Relaxed surfaces of Y6PoO12 (R-3)

Miller indices refer to the conventional cell with roughly a = 9.9 Å, c = 9.4 Å. A slab's termination, or an adsorbate's site, needn't be the most stable one. Unless it was free, the lattice is the bulk crystal's, which may come from another functional.

A (0001) slab (48 O, 4 Po and 24 Y atoms), relaxed in r2SCAN+rVV10:
76
Lattice="9.8542 0 0 4.9271 8.534 0 0 0 26.7901" pbc="T T F"
O 1.797 0.444 7.77
O 8.571 1.335 7.77
O 4.413 6.756 7.77
O 11.072 4.129 8.142
O 7.894 5.415 8.142
O 10.597 7.524 8.142
Y 9.007 3.55 8.544
Y 12.131 6.025 8.544
Y 8.425 7.493 8.544
Po 0 0 8.655
Y 6.427 0.935 8.979
Y 2.524 2.5 8.979
Y 5.831 5.098 8.979
O 4.154 1.015 9.287
O 6.898 3.09 9.287
O 3.729 4.428 9.287
O 10.351 1.676 9.814
O 6.131 7.266 9.814
O 13.081 8.126 9.814
O 9.264 4.021 10.787
O 11.594 6.013 10.787
O 8.705 7.034 10.787
O 6.18 1.172 11.196
O 2.852 2.596 11.196
O 5.749 4.767 11.196
Y 4.061 0.726 11.586
Y 7.195 3.154 11.586
Y 3.526 4.654 11.586
Po 9.854 5.689 11.846
Y 10.676 2.151 12.061
Y 6.379 6.747 12.061
Y 12.508 8.171 12.061
O 2.041 0.288 12.456
O 8.584 1.624 12.456
O 4.156 6.622 12.456
O 10.998 4.378 12.916
O 8.147 5.355 12.916
O 10.418 7.335 12.916
O 4.363 1.199 13.874
O 6.634 3.179 13.874
O 3.784 4.156 13.874
O 10.625 1.912 14.334
O 6.198 6.91 14.334
O 12.74 8.246 14.334
Y 2.274 0.363 14.729
Y 8.403 1.787 14.729
Y 4.105 6.383 14.729
Po 4.927 2.845 14.944
Y 11.256 3.88 15.204
Y 7.586 5.38 15.204
Y 10.72 7.808 15.204
O 9.032 3.767 15.594
O 11.93 5.938 15.594
O 8.601 7.362 15.594
O 6.077 1.5 16.003
O 3.188 2.521 16.003
O 5.517 4.513 16.003
O 1.7 0.408 16.976
O 8.651 1.268 16.976
O 4.431 6.858 16.976
O 11.052 4.106 17.503
O 7.884 5.444 17.503
O 10.627 7.519 17.503
Y 8.951 3.436 17.811
Y 12.258 6.034 17.811
Y 8.354 7.599 17.811
Po 0 0 18.135
Y 6.356 1.041 18.246
Y 2.65 2.509 18.246
Y 5.774 4.984 18.246
O 4.185 1.01 18.648
O 6.887 3.119 18.648
O 3.71 4.405 18.648
O 10.369 1.778 19.02
O 6.21 7.199 19.02
O 12.984 8.09 19.02

A (21-31) slab (48 O, 4 Po and 24 Y atoms), relaxed in r2SCAN+rVV10:
76
Lattice="6.4897 0 0 2.9758 13.2655 0 0 0 26.5435" pbc="T T F"
O 6.409 7.725 7.68
O 3.135 9.404 7.834
O 6.176 11.575 7.893
O 3.078 5.928 8.039
O 0.37 0.109 8.194
O 2.969 1.711 8.254
Y 7.366 9.65 8.37
Y 4.372 7.702 8.578
Y 7.454 13.126 8.611
Y 7.511 6.193 8.73
Y 4.137 11.104 8.746
Po 1.045 1.906 8.816
Y 3.953 4.128 8.805
O 5.532 2.341 9.001
O 1.562 3.852 9.095
O 5.484 5.63 9.372
O 8.41 11.324 9.466
O 5.382 9.452 9.64
O 8.18 8.052 9.837
O 4.197 0.163 10.72
O 1.157 1.604 10.768
O 3.979 3.947 10.956
O 4.151 11.623 11.003
O 1.364 5.735 11.243
O 3.97 7.323 11.269
Y 5.142 2.029 11.518
Y 5.482 5.616 11.605
Y 8.477 11.67 11.644
Po 2.023 7.635 11.77
Y 5.012 9.671 11.791
Y 2.009 3.578 11.888
Y 5.301 13.181 11.997
O 6.521 7.903 12.253
O 2.63 9.513 12.268
O 6.338 3.615 12.476
O 6.467 11.316 12.48
O 3.283 1.872 12.723
O 6.247 0.396 12.769
O 5.19 5.752 13.821
O 2.227 7.227 13.775
O 2.136 4.009 14.067
O 4.982 9.573 14.063
O 8.819 11.377 14.276
O 4.928 12.987 14.29
Y 6.149 7.708 14.546
Y 6.465 4.046 14.655
Y 6.437 11.219 14.752
Po 9.426 13.254 14.774
Y 2.992 2.007 14.938
Y 2.972 9.219 14.9
Y 3.332 5.595 15.026
O 4.504 0.301 15.275
O 0.62 1.889 15.3
O 7.299 9.266 15.54
O 4.494 3.676 15.587
O 7.317 6.019 15.775
O 4.276 7.46 15.823
O 3.269 12.837 16.707
O 6.067 11.437 16.904
O 3.04 9.565 17.078
O 2.989 1.994 17.172
O 6.912 3.771 17.448
O 2.942 5.283 17.543
Y 4.521 3.496 17.739
Po 7.428 5.718 17.727
Y 0.963 1.431 17.814
Y 7.312 9.785 17.797
Y 3.995 7.763 17.933
Y 7.077 13.187 17.966
Y 4.084 11.239 18.174
O 5.504 5.913 18.289
O 8.104 7.515 18.35
O 5.395 1.695 18.505
O 5.274 9.314 18.65
O 8.315 11.485 18.71
O 5.04 13.164 18.864
